Relaxed surfaces of Zr3CsN4 (R-3m)

Miller indices refer to the conventional cell with roughly a = 3.3 Å, c = 37.0 Å. A slab's termination, or an adsorbate's site, needn't be the most stable one. Unless it was free, the lattice is the bulk crystal's, which may come from another functional.

A (0001) slab (2 Cs, 8 N and 6 Zr atoms), relaxed in r2SCAN+rVV10 with the first 6 atoms held:
16
Lattice="3.3048 0 0 0 5.7241 0 0 0 28.7129" pbc="T T F"
N 0 0 13.064
N 1.652 2.862 13.064
Zr 1.652 0.954 14.356
Zr 0 3.816 14.356
N 0 1.908 15.649
N 1.652 4.77 15.649
Cs 0 5.63 8.336
N 1.652 0.929 10.635
N 0 3.839 10.687
Zr 0 1.922 11.536
Zr 1.652 4.759 11.624
Zr 1.652 2.873 17.089
Zr 0 5.71 17.177
N 0 3.793 18.026
N 1.652 0.979 18.078
Cs 0 2.002 20.376

A (0 1 -1 11) slab (10 Cs, 40 N and 30 Zr atoms), relaxed in r2SCAN+rVV10 with the first 26 atoms held:
80
Lattice="6.6096 0 0 1.6524 16.1935 0 0 0 27.2787" pbc="T T F"
N 1.652 7.89 11.684
N 4.957 7.89 11.684
Zr 3.305 6.535 11.783
Zr 6.61 6.535 11.783
Cs 3.305 10.38 12.549
Cs 6.61 10.38 12.549
Zr 3.305 14.224 13.316
Zr 6.61 14.224 13.316
N 1.652 12.869 13.415
N 4.957 12.869 13.415
N 1.652 15.946 13.528
N 4.957 15.946 13.528
Zr 1.652 1.355 13.639
Zr 4.957 1.355 13.639
N 3.305 2.958 13.75
N 6.61 2.958 13.75
N 3.305 6.035 13.863
N 6.61 6.035 13.863
Zr 1.652 4.68 13.963
Zr 4.957 4.68 13.963
Cs 1.652 8.525 14.729
Cs 4.957 8.525 14.729
Zr 1.652 12.369 15.495
Zr 4.957 12.369 15.495
N 3.305 11.015 15.595
N 6.61 11.015 15.595
Cs 1.692 10.985 7.426
Cs 6.725 14.695 7.693
N 3.341 0.451 9.048
N 6.591 0.458 9.055
Zr 1.663 1.694 9.187
Zr 4.959 1.786 9.25
N 6.618 3.431 9.25
N 3.301 3.427 9.253
N 3.288 9.461 9.307
N 6.628 9.455 9.292
Zr 1.652 4.93 9.461
Zr 4.961 4.968 9.459
N 3.307 6.419 9.487
N 6.61 6.421 9.493
Zr 1.652 8.266 9.641
Zr 4.959 8.317 9.596
Cs 4.75 12.4 9.939
Zr 1.656 15.953 11.111
Zr 4.962 16.016 11.144
N 6.595 14.698 11.222
N 1.651 1.55 11.321
N 3.323 14.715 11.273
N 4.966 1.542 11.359
Zr 3.303 3.148 11.541
Zr 6.616 3.136 11.543
N 1.652 4.794 11.573
N 4.96 4.796 11.564
N 3.308 14.112 15.713
N 6.61 14.107 15.706
Zr 1.65 15.756 15.737
Zr 4.965 15.769 15.736
N 1.661 1.169 15.919
N 4.956 1.161 15.958
N 4.975 4.189 16.006
Zr 6.614 2.889 16.135
N 1.638 4.207 16.057
Zr 3.309 2.951 16.167
Cs 6.397 6.51 17.344
Zr 3.303 10.634 17.637
Zr 6.611 10.592 17.684
N 1.66 12.485 17.79
N 4.953 12.484 17.787
Zr 3.309 13.948 17.819
Zr 6.61 13.964 17.818
Zr 1.655 0.929 18.029
N 1.669 9.447 17.984
N 4.942 9.446 17.978
N 1.647 15.479 18.026
N 4.968 15.473 18.029
Zr 4.968 1.015 18.092
N 3.287 2.253 18.224
N 6.646 2.26 18.23
Cs 1.772 4.217 19.578
Cs 3.343 7.939 19.876

A (0 1 -1 11) slab (5 Cs, 20 N and 15 Zr atoms), relaxed in r2SCAN+rVV10 with the first 14 atoms held:
40
Lattice="3.3048 0 0 1.6524 16.1935 0 0 0 26.5126" pbc="T T F"
N 1.652 1.608 11.349
Zr 3.305 3.21 11.46
N 1.652 4.813 11.571
N 1.652 7.89 11.684
Zr 3.305 6.535 11.783
Cs 3.305 10.38 12.549
Zr 3.305 14.224 13.316
N 1.652 12.869 13.415
N 1.652 15.946 13.528
Zr 1.652 1.355 13.639
N 3.305 2.958 13.75
N 3.305 6.035 13.863
Zr 1.652 4.68 13.963
Cs 1.652 8.525 14.729
Cs 3.305 14.893 7.492
N 3.305 0.474 8.989
Zr 1.652 1.841 9.222
N 3.305 3.489 9.203
Zr 1.652 5.026 9.431
N 3.305 6.498 9.478
N 3.305 9.616 9.577
Zr 1.652 8.396 9.665
Cs 1.652 12.218 9.839
Zr 1.652 16.037 11.123
N 3.305 14.716 11.2
Zr 1.652 12.336 15.455
N 3.305 11.019 15.575
N 3.305 14.098 15.689
Zr 1.652 15.752 15.737
N 1.652 1.165 15.932
N 1.652 4.226 16.036
Zr 3.305 2.936 16.172
Zr 3.305 10.505 17.611
Cs 3.305 6.493 17.692
N 1.652 9.306 17.722
N 1.652 12.44 17.772
Zr 3.305 13.906 17.798
N 1.652 15.438 17.998
Zr 1.652 0.989 18.075
N 3.305 2.226 18.176

A (01-12) slab (4 Cs, 16 N and 12 Zr atoms), relaxed in r2SCAN+rVV10 with the first 14 atoms held:
32
Lattice="3.3048 0 0 0 12.4797 0 0 0 29.3878" pbc="T T F"
N 1.652 0.548 12.535
N 0 7.939 12.713
Cs 1.652 5.365 13.28
Zr 0 11.605 13.28
N 0 2.79 13.847
N 1.652 10.181 14.025
Zr 1.652 1.689 14.642
Zr 0 8.603 14.746
N 0 0.11 15.363
N 1.652 7.501 15.541
Cs 0 4.927 16.108
Zr 1.652 11.167 16.108
N 1.652 2.353 16.675
N 0 9.744 16.853
N 0 3.306 8.271
Zr 1.652 2.414 8.977
Cs 0 5.664 9.561
N 0 0.793 9.92
Zr 1.652 12.054 10.648
N 1.652 3.237 10.972
N 0 10.601 11.27
Zr 0 2.204 11.794
Zr 1.652 9.173 12.136
Zr 0 1.119 17.252
Zr 1.652 8.088 17.594
N 1.652 12.17 18.118
N 0 7.055 18.416
Zr 0 10.718 18.739
N 1.652 9.499 19.468
Cs 1.652 4.628 19.827
Zr 0 7.878 20.411
N 1.652 6.986 21.117

A (01-15) slab (8 Cs, 32 N and 24 Zr atoms), relaxed in r2SCAN+rVV10 with the first 26 atoms held:
64
Lattice="6.6096 0 0 1.6524 13.2233 0 0 0 27.0574" pbc="T T F"
Zr 3.305 8.945 11.65
Zr 6.61 8.945 11.65
N 1.652 2.427 12.197
N 4.957 2.427 12.197
Cs 3.305 5.063 12.194
Cs 6.61 5.063 12.194
N 1.652 7.699 12.191
N 4.957 7.699 12.191
Zr 3.305 1.181 12.738
Zr 6.61 1.181 12.738
N 3.305 12.708 13.105
N 6.61 12.708 13.105
Zr 1.652 11.158 13.529
Zr 4.957 11.158 13.529
N 3.305 9.609 13.952
N 6.61 9.609 13.952
Zr 1.652 7.913 14.319
Zr 4.957 7.913 14.319
N 3.305 1.395 14.867
N 6.61 1.395 14.867
Cs 1.652 4.031 14.863
Cs 4.957 4.031 14.863
N 3.305 6.666 14.86
N 6.61 6.666 14.86
Zr 1.652 0.148 15.408
Zr 4.957 0.148 15.408
Cs 1.6 4.147 7.174
Zr 1.668 12.933 8.37
N 3.122 11.634 8.753
N 6.803 11.642 8.752
Cs 4.944 6.256 8.974
Zr 1.653 9.98 9.222
Zr 4.959 10.189 9.187
N 3.29 3.364 9.531
N 3.387 8.853 9.51
N 6.53 8.852 9.508
N 6.616 3.377 9.571
Zr 1.661 2.3 10.13
Zr 4.943 2.326 10.08
N 6.612 0.425 10.408
N 3.302 0.438 10.621
Zr 3.367 12.279 10.879
Zr 6.552 12.288 10.871
N 1.652 10.618 11.281
N 4.959 10.653 11.302
N 1.65 11.664 15.755
N 4.958 11.699 15.776
Zr 3.242 10.038 16.179
Zr 6.668 10.029 16.187
N 1.655 8.656 16.436
N 4.955 8.669 16.649
Zr 3.296 6.793 16.928
Zr 6.624 6.767 16.977
N 1.57 0.241 17.547
N 5.037 0.242 17.549
N 1.667 5.73 17.526
N 4.951 5.716 17.486
Zr 4.957 12.336 17.836
Zr 1.651 12.128 17.87
Cs 6.623 2.838 18.083
N 3.487 10.683 18.305
N 6.416 10.675 18.305
Zr 4.942 9.384 18.688
Cs 3.358 4.946 19.883
